Relaxed surfaces of La4AlN3 (I4mm)

Miller indices refer to the conventional cell with roughly a = 3.8 Å, c = 71.1 Å. A slab's termination, or an adsorbate's site, needn't be the most stable one. Unless it was free, the lattice is the bulk crystal's, which may come from another functional.

A (110) slab with La28N24 beyond the crystal's formula (Al7La56N45), relaxed in r2SCAN:
108
Lattice="5.2856 0 0 -2.6428 35.9327 0 0 0 26.2112" pbc="T T F"
La 2.643 35.816 7.555
La 0 12.246 7.793
La 2.643 14.749 7.852
La 0 17.424 7.893
La 2.643 19.964 7.882
La 0 22.587 7.889
La 2.643 25.185 7.872
La 0 27.803 7.886
La 2.643 30.425 7.867
La 0 33.07 7.878
N 2.643 12.45 7.998
N 0 14.552 7.996
N 2.643 17.514 8.033
N 0 19.962 8.022
N 2.643 22.758 8.006
N 0 25.37 7.995
N 2.643 28.118 7.992
N 0 30.78 7.981
N 2.643 33.705 7.997
Al 0 1.643 10.31
N 0 11.956 10.27
La 2.643 12.07 10.316
N 0 17.288 10.315
N 0 22.618 10.305
N 2.643 25.301 10.324
N 0 27.943 10.314
N 2.643 30.682 10.322
N 0 33.316 10.299
N 2.643 14.64 10.405
N 2.643 19.989 10.357
La 0 25.24 10.449
La 0 35.789 10.355
La 0 14.722 10.455
La 2.643 17.361 10.457
La 0 20.005 10.461
La 2.643 22.619 10.453
La 2.643 27.853 10.463
La 0 30.495 10.461
La 2.643 33.137 10.468
La 2.643 3.34 10.62
Al 0 10.073 10.594
La 2.643 7.972 10.852
Al 2.643 1.553 13.106
La 0 3.767 13.106
Al 2.643 5.724 13.106
La 0 8.101 13.106
Al 2.643 10.21 13.106
La 0 12.101 13.106
N 2.643 12.113 13.106
N 0 14.534 13.106
La 2.643 14.643 13.106
La 0 17.388 13.106
N 2.643 17.37 13.106
N 0 19.904 13.106
La 2.643 19.982 13.106
La 0 22.654 13.106
N 2.643 22.67 13.106
La 2.643 25.245 13.106
N 0 25.309 13.106
La 0 27.865 13.106
N 2.643 28.028 13.106
La 2.643 30.51 13.106
N 0 30.751 13.106
La 0 33.139 13.106
N 2.643 33.381 13.106
La 2.643 35.767 13.106
La 2.643 7.972 15.359
La 2.643 3.34 15.592
Al 0 10.073 15.617
La 2.643 27.853 15.748
La 2.643 33.137 15.743
N 2.643 14.64 15.806
La 0 14.722 15.757
La 2.643 17.361 15.754
La 0 20.005 15.75
La 2.643 22.619 15.758
La 0 25.24 15.762
La 0 30.495 15.75
Al 0 1.643 15.901
N 0 11.956 15.941
La 2.643 12.07 15.895
N 0 17.288 15.896
N 2.643 19.989 15.854
N 0 22.618 15.906
N 2.643 25.301 15.887
N 0 27.943 15.897
N 2.643 30.682 15.889
N 0 33.316 15.912
La 0 35.789 15.856
N 2.643 12.45 18.213
N 0 14.552 18.216
N 2.643 17.514 18.178
N 0 19.962 18.189
N 2.643 22.758 18.205
N 0 25.37 18.216
N 2.643 28.118 18.219
N 0 30.78 18.23
N 2.643 33.705 18.214
La 0 17.424 18.318
La 2.643 19.964 18.329
La 0 22.587 18.322
La 2.643 25.185 18.339
La 0 27.803 18.325
La 2.643 30.425 18.345
La 0 33.07 18.333
La 0 12.246 18.418
La 2.643 14.749 18.359
La 2.643 35.816 18.656

A (110) slab with Al3La12N beyond the crystal's formula (Al15La60N37), relaxed in r2SCAN:
112
Lattice="5.2856 0 0 -2.6428 35.9327 0 0 0 26.2112" pbc="T T F"
La 2.643 35.765 7.513
La 0 3.898 7.709
La 0 7.929 7.734
Al 2.643 1.797 7.909
Al 2.643 9.893 7.927
La 0 12.033 7.906
La 2.643 25.597 7.942
La 0 28.048 7.941
La 2.643 30.558 7.89
La 0 33.095 7.852
N 2.643 33.532 7.92
Al 2.643 5.92 8.038
La 2.643 14.595 8.043
La 0 22.979 7.998
N 0 25.322 8.022
N 2.643 28.026 8.001
N 0 30.747 7.968
N 0 14.461 8.064
La 0 17.068 8.114
La 2.643 19.96 8.152
Al 0 1.74 10.257
Al 0 5.893 10.335
N 0 11.955 10.332
N 0 22.757 10.329
N 2.643 25.371 10.328
N 0 28.052 10.324
N 2.643 30.732 10.3
N 0 33.343 10.278
Al 0 10.021 10.402
N 2.643 14.503 10.363
N 0 17.215 10.398
N 2.643 20.035 10.388
La 2.643 33.205 10.449
La 0 25.438 10.534
La 2.643 28.063 10.517
La 0 30.638 10.484
La 0 35.798 10.463
La 2.643 3.849 10.564
La 2.643 7.955 10.598
La 2.643 11.92 10.574
La 0 14.549 10.571
La 2.643 17.311 10.585
La 0 20.001 10.561
La 2.643 22.74 10.591
La 0 0.013 13.106
Al 2.643 1.817 13.106
La 0 3.914 13.106
Al 2.643 5.898 13.106
La 0 7.908 13.106
Al 2.643 10.028 13.106
La 0 11.878 13.106
N 2.643 11.974 13.106
N 0 14.416 13.106
La 2.643 14.573 13.106
La 0 17.324 13.106
N 2.643 17.26 13.106
N 0 19.984 13.106
La 2.643 20.006 13.106
La 0 22.72 13.106
N 2.643 22.712 13.106
N 0 25.378 13.106
La 2.643 25.412 13.106
La 0 28.051 13.106
N 2.643 28.072 13.106
La 2.643 30.662 13.106
N 0 30.805 13.106
La 0 33.224 13.106
N 2.643 33.493 13.106
La 2.643 3.849 15.647
La 2.643 7.955 15.614
La 2.643 11.92 15.637
La 0 14.549 15.64
La 2.643 17.311 15.626
La 2.643 22.74 15.62
La 0 20.001 15.65
La 0 25.438 15.677
La 2.643 28.063 15.694
La 0 30.638 15.728
La 0 35.798 15.749
Al 0 10.021 15.809
N 2.643 14.503 15.848
N 0 17.215 15.813
N 2.643 20.035 15.823
La 2.643 33.205 15.762
Al 0 5.893 15.876
N 0 11.955 15.879
N 0 22.757 15.882
N 2.643 25.371 15.883
N 0 28.052 15.887
N 2.643 30.732 15.911
N 0 33.343 15.934
Al 0 1.74 15.954
N 0 14.461 18.147
La 0 17.068 18.097
La 2.643 19.96 18.059
Al 2.643 5.92 18.173
La 2.643 14.595 18.168
La 0 22.979 18.213
N 0 25.322 18.189
N 2.643 28.026 18.21
N 0 30.747 18.243
Al 2.643 1.797 18.302
Al 2.643 9.893 18.284
La 0 12.033 18.305
La 2.643 25.597 18.269
La 0 28.048 18.27
La 2.643 30.558 18.321
N 2.643 33.532 18.291
La 0 33.095 18.359
La 0 3.898 18.502
La 0 7.929 18.477
La 2.643 35.765 18.698

A (110) slab with La24N12 beyond the crystal's formula (Al9La60N39), relaxed in r2SCAN:
108
Lattice="5.2856 0 0 -2.6428 35.9327 0 0 0 26.2112" pbc="T T F"
La 2.642 35.705 7.451
La 0 33.057 7.838
La 0 12.155 7.942
La 0 22.978 7.947
La 2.643 25.589 7.949
La 2.642 30.533 7.901
N 2.642 33.565 7.905
N 0 14.498 8.03
La 2.643 14.772 7.972
La 0 17.113 8.011
La 2.643 19.649 7.977
N 0 25.286 8.019
La 0 28.049 7.955
N 2.642 28.029 8.016
N -0.001 30.694 7.977
N 2.643 17.246 8.056
La 0 4.216 8.233
La -0.002 7.672 8.447
Al -0.001 1.744 10.139
N 0 33.388 10.23
La 2.642 7.807 10.342
N 0 11.994 10.309
N 2.643 14.508 10.35
N 2.643 19.953 10.284
N 0 22.694 10.286
N 2.643 25.336 10.33
N 0 28.041 10.342
N 2.642 30.739 10.305
La -0.001 35.885 10.276
N 0 17.285 10.354
La 2.642 33.242 10.441
Al -0.001 10.047 10.487
La 2.643 11.939 10.538
La 0 25.41 10.534
La 2.643 28.054 10.532
La 0 30.649 10.496
La 2.641 3.83 10.577
La 0 14.601 10.554
La 2.643 17.276 10.577
La 0 19.985 10.555
La 2.643 22.685 10.558
Al -0.004 5.834 10.838
Al 2.644 1.6 13.106
La 0.002 3.557 13.106
Al 2.655 5.88 13.106
La 0.006 8.031 13.106
Al 2.647 10.038 13.106
La 0.002 11.98 13.106
N 2.645 11.991 13.106
N 0.001 14.528 13.106
La 2.644 14.583 13.106
N 2.643 17.244 13.106
La 0 17.324 13.106
N 0 19.985 13.106
La 2.643 19.99 13.106
La 0 22.682 13.106
N 2.643 22.677 13.106
N 0 25.35 13.106
La 2.643 25.367 13.106
La 0 28.041 13.106
N 2.642 28.04 13.106
La 2.642 30.685 13.106
N 0 30.809 13.106
La -0.001 33.274 13.106
N 2.642 33.395 13.106
La 2.643 35.793 13.106
Al -0.004 5.834 15.373
La 2.641 3.83 15.634
La 2.643 17.276 15.634
Al -0.001 10.047 15.724
La 2.643 11.939 15.673
La 0 14.601 15.657
La 0 19.985 15.656
La 2.643 22.685 15.653
La 0 25.41 15.677
La 2.643 28.054 15.679
La 0 30.649 15.715
La 2.642 33.242 15.77
La 2.642 7.807 15.87
N 0 11.994 15.903
N 2.643 14.508 15.862
N 0 17.285 15.857
N 2.643 19.953 15.927
N 0 22.694 15.926
N 2.643 25.336 15.881
N 0 28.041 15.869
N 2.642 30.739 15.907
La -0.001 35.885 15.935
N 0 33.388 15.981
Al -0.001 1.744 16.072
La -0.002 7.672 17.764
La 0 4.216 17.978
N 0 14.498 18.181
La 2.643 14.772 18.239
La 0 17.113 18.2
N 2.643 17.246 18.155
La 2.643 19.649 18.235
N 0 25.286 18.192
N 2.642 28.029 18.195
N -0.001 30.694 18.234
La 0 12.155 18.269
La 0 22.978 18.264
La 2.643 25.589 18.262
La 0 28.049 18.256
La 2.642 30.533 18.31
N 2.642 33.565 18.306
La 0 33.057 18.373
La 2.642 35.705 18.76

A (110) slab with Al2La16N2 beyond the crystal's formula (Al13La60N35), relaxed in r2SCAN:
108
Lattice="5.2856 0 0 -2.6428 35.9327 0 0 0 26.2112" pbc="T T F"
La 2.643 35.731 7.475
La 0 3.86 7.707
Al 2.643 1.734 7.887
La 0 28.244 7.948
La 2.643 30.655 7.912
La 0 33.128 7.864
N 2.643 33.485 7.904
La 0 7.764 8.026
La 0 12.1 7.96
La 2.643 25.676 8.001
N 2.643 28.058 8.021
N 0 30.717 7.982
Al 2.643 5.883 8.051
N 0 14.45 8.085
La 2.643 14.605 8.055
La 0 17.083 8.116
La 2.643 19.988 8.202
La 0 22.662 8.168
Al 0 1.709 10.216
N 0 11.959 10.327
N 2.643 25.456 10.32
N 0 28.066 10.325
N 2.643 30.78 10.316
N 0 33.358 10.271
Al 0 10.008 10.414
N 2.643 14.487 10.369
N 0 17.212 10.39
N 2.643 19.973 10.442
N 0 22.749 10.404
La 2.643 3.839 10.534
Al 0 5.844 10.478
La 2.643 11.863 10.518
La 2.643 28.12 10.538
La 0 30.706 10.515
La 2.643 33.256 10.453
La 0 35.811 10.478
La 2.643 7.956 10.588
La 0 14.538 10.588
La 2.643 17.287 10.6
La 0 19.967 10.591
La 2.643 22.725 10.596
La 0 25.446 10.59
Al 2.643 1.804 13.106
La 0 3.78 13.106
Al 2.643 5.86 13.106
La 0 7.861 13.106
Al 2.643 10.034 13.106
La 0 11.883 13.106
N 2.643 11.973 13.106
N 0 14.442 13.106
La 2.643 14.522 13.106
N 2.643 17.24 13.106
La 0 17.296 13.106
N 0 19.951 13.106
La 2.643 19.985 13.106
La 0 22.712 13.106
N 2.643 22.719 13.106
N 0 25.396 13.106
La 2.643 25.434 13.106
La 0 28.096 13.106
N 2.643 28.089 13.106
La 2.643 30.721 13.106
N 0 30.806 13.106
La 0 33.261 13.106
N 2.643 33.483 13.106
La 2.643 35.923 13.106
La 2.643 7.956 15.623
La 0 14.538 15.623
La 2.643 17.287 15.611
La 0 19.967 15.62
La 2.643 22.725 15.616
La 0 25.446 15.621
La 2.643 3.839 15.677
Al 0 5.844 15.734
La 2.643 11.863 15.693
La 2.643 28.12 15.673
La 0 30.706 15.696
La 0 35.811 15.733
Al 0 10.008 15.797
N 2.643 14.487 15.842
N 0 17.212 15.821
N 2.643 19.973 15.769
N 0 22.749 15.807
La 2.643 33.256 15.758
N 0 11.959 15.884
N 2.643 25.456 15.891
N 0 28.066 15.886
N 2.643 30.78 15.895
N 0 33.358 15.94
Al 0 1.709 15.996
La 2.643 19.988 18.009
La 0 22.662 18.043
N 0 14.45 18.126
La 0 17.083 18.095
Al 2.643 5.883 18.16
La 0 7.764 18.185
La 2.643 14.605 18.156
La 2.643 25.676 18.211
N 2.643 28.058 18.19
N 0 30.717 18.229
Al 2.643 1.734 18.324
La 0 12.1 18.251
La 0 28.244 18.264
La 2.643 30.655 18.299
La 0 33.128 18.348
N 2.643 33.485 18.307
La 0 3.86 18.504
La 2.643 35.731 18.737

A (110) slab with Al4La16N2 beyond the crystal's formula (Al15La60N35), relaxed in r2SCAN:
110
Lattice="5.2856 0 0 -2.6428 35.9327 0 0 0 26.2112" pbc="T T F"
La 2.643 35.764 7.494
La -0.001 3.904 7.689
La 0 7.923 7.719
Al 2.644 1.795 7.882
Al 2.642 9.867 7.913
La 0 11.997 7.906
La 2.643 30.665 7.921
La 0 33.143 7.873
N 2.643 33.513 7.915
Al 2.642 5.93 8.016
La 2.643 14.544 8.037
La 2.643 25.68 8.006
N 2.643 28.067 8.026
La 0 28.252 7.953
N -0.001 30.731 7.989
N 0 14.457 8.056
La 0 17.018 8.089
La 2.643 19.971 8.199
La 0.001 22.656 8.174
Al -0.001 1.751 10.23
Al 0 5.884 10.324
N 0 11.926 10.329
N 2.643 25.456 10.324
N 0 28.071 10.329
N 2.643 30.79 10.323
N -0.001 33.378 10.281
Al 0 9.993 10.406
N 2.643 14.475 10.358
N 0 17.18 10.38
N 2.643 19.953 10.437
N 0 22.734 10.408
La 2.642 3.855 10.543
La 2.643 28.123 10.541
La 0 30.716 10.52
La 2.643 33.272 10.46
La 0 35.838 10.469
La 2.643 7.934 10.595
La 2.643 11.888 10.571
La 0 14.51 10.569
La 2.643 17.26 10.592
La 0 19.94 10.59
La 2.643 22.713 10.598
La 0 25.442 10.592
La 0 0.051 13.106
Al 2.643 1.851 13.106
La 0 3.911 13.106
Al 2.643 5.881 13.106
La 0 7.885 13.106
Al 2.643 10.001 13.106
La 0 11.851 13.106
N 2.643 11.943 13.106
N 0 14.407 13.106
La 2.643 14.533 13.106
N 2.643 17.221 13.106
La 0 17.267 13.106
N 0 19.927 13.106
La 2.643 19.964 13.106
La 0 22.7 13.106
N 2.643 22.705 13.106
N 0 25.396 13.106
La 2.643 25.428 13.106
La 0 28.095 13.106
N 2.643 28.103 13.106
La 2.643 30.728 13.106
N -0.001 30.827 13.106
La 0 33.283 13.106
N 2.643 33.529 13.106
La 2.643 7.934 15.617
La 2.643 11.888 15.641
La 0 14.51 15.642
La 2.643 17.26 15.619
La 0 19.94 15.621
La 2.643 22.713 15.613
La 0 25.442 15.619
La 2.642 3.855 15.668
La 2.643 28.123 15.67
La 0 30.716 15.691
La 0 35.838 15.742
Al 0 9.993 15.805
N 0 17.18 15.831
N 2.643 19.953 15.774
N 0 22.734 15.803
La 2.643 33.272 15.751
Al 0 5.884 15.887
N 0 11.926 15.882
N 2.643 14.475 15.853
N 2.643 25.456 15.887
N 0 28.071 15.882
N 2.643 30.79 15.888
N -0.001 33.378 15.93
Al -0.001 1.751 15.981
La 2.643 19.971 18.012
La 0.001 22.656 18.037
La 0 17.018 18.122
Al 2.642 5.93 18.195
N 0 14.457 18.155
La 2.643 14.544 18.174
La 2.643 25.68 18.205
N 2.643 28.067 18.185
N -0.001 30.731 18.222
Al 2.644 1.795 18.329
Al 2.642 9.867 18.298
La 0 11.997 18.305
La 0 28.252 18.258
La 2.643 30.665 18.29
La 0 33.143 18.339
N 2.643 33.513 18.296
La -0.001 3.904 18.523
La 0 7.923 18.492
La 2.643 35.764 18.718

A (110) slab with Al4La16N2 beyond the crystal's formula (Al15La60N35), relaxed in r2SCAN:
110
Lattice="5.2856 0 0 -2.6428 35.9327 0 0 0 26.2112" pbc="T T F"
La 2.643 35.766 7.489
La 0 3.882 7.669
La 0 7.836 7.783
La 0 33.114 7.842
Al 2.643 1.796 7.885
La 2.643 25.636 7.935
La 0 28.089 7.936
La 2.643 30.593 7.885
N 2.643 33.533 7.906
Al 2.643 5.893 8.002
Al 2.643 9.732 7.971
La 0 11.637 7.975
La 0 23.017 7.992
N 0 25.344 8.017
N 2.643 28.052 7.998
N 0 30.764 7.966
La 2.643 14.585 8.168
La 0 17.3 8.223
La 2.643 19.996 8.176
Al 0 1.724 10.221
N 0 22.794 10.325
N 2.643 25.413 10.321
N 0 28.087 10.319
N 2.643 30.761 10.295
N 0 33.363 10.266
Al 0 5.817 10.354
N 0 11.853 10.366
N 2.643 14.498 10.408
N 2.643 20.076 10.404
La 2.643 33.232 10.441
La 2.643 3.822 10.531
Al 0 9.92 10.549
N 0 17.29 10.462
La 0 25.479 10.53
La 2.643 28.098 10.514
La 0 30.67 10.481
La 0 35.811 10.459
La 2.643 7.876 10.624
La 2.643 11.885 10.572
La 0 14.539 10.564
La 2.643 17.302 10.613
La 0 20.063 10.605
La 2.643 22.794 10.596
La 0 0.004 13.106
Al 2.643 1.802 13.106
La 0 3.82 13.106
Al 2.643 5.8 13.106
La 0 7.798 13.106
Al 2.643 9.987 13.106
La 0 11.885 13.106
N 2.643 11.937 13.106
N 0 14.477 13.106
La 2.643 14.556 13.106
La 0 17.311 13.106
N 2.643 17.286 13.106
N 0 20.028 13.106
La 2.643 20.046 13.106
N 2.643 22.749 13.106
La 0 22.778 13.106
N 0 25.422 13.106
La 2.643 25.453 13.106
La 0 28.087 13.106
N 2.643 28.109 13.106
La 2.643 30.695 13.106
N 0 30.83 13.106
La 0 33.25 13.106
N 2.643 33.5 13.106
La 2.643 7.876 15.587
La 2.643 11.885 15.639
La 0 14.539 15.647
La 2.643 17.302 15.599
La 0 20.063 15.606
La 2.643 22.794 15.615
La 2.643 3.822 15.68
Al 0 9.92 15.663
N 0 17.29 15.749
La 0 25.479 15.681
La 2.643 28.098 15.697
La 0 30.67 15.73
N 0 11.853 15.845
N 2.643 14.498 15.803
N 2.643 20.076 15.807
La 2.643 33.232 15.77
La 0 35.811 15.752
Al 0 5.817 15.858
N 0 22.794 15.886
N 2.643 25.413 15.89
N 0 28.087 15.892
N 2.643 30.761 15.916
N 0 33.363 15.945
Al 0 1.724 15.99
La 2.643 14.585 18.043
La 0 17.3 17.989
La 2.643 19.996 18.035
Al 2.643 5.893 18.209
Al 2.643 9.732 18.24
La 0 11.637 18.236
La 0 23.017 18.219
N 0 25.344 18.195
N 2.643 28.052 18.213
N 0 30.764 18.246
Al 2.643 1.796 18.327
La 2.643 25.636 18.276
La 0 28.089 18.275
La 2.643 30.593 18.326
N 2.643 33.533 18.305
La 0 7.836 18.428
La 0 33.114 18.369
La 0 3.882 18.542
La 2.643 35.766 18.722
